Relaxed structures from a DFT study of gaseous AsFBr; name: bromofluoroarsenic

They can include metastable forms and fragments. An ion may have rearranged or come apart. Learned potentials proposed many of the starting structures.

The neutral form of AsFBr (1 As, 1 Br and 1 F atoms, doublet), relaxed in ωB97X-D3(BJ):
3
pbc="F F F"
As 0.386 0.686 0.414
F -1.332 0.631 0.143
Br 0.945 -1.317 -0.557

The cation of AsFBr (1 As, 1 Br and 1 F atoms, charge +1, singlet), relaxed in ωB97X-D3(BJ):
3
pbc="F F F"
As 0.287 0.665 0.409
F -1.349 0.513 0.065
Br 1.061 -1.178 -0.474

The anion of AsFBr (1 As, 1 Br and 1 F atoms, charge -1, singlet), relaxed in ωB97X-D3(BJ):
3
pbc="F F F"
As 0.491 0.685 0.449
F -1.31 0.773 0.2
Br 0.819 -1.458 -0.648
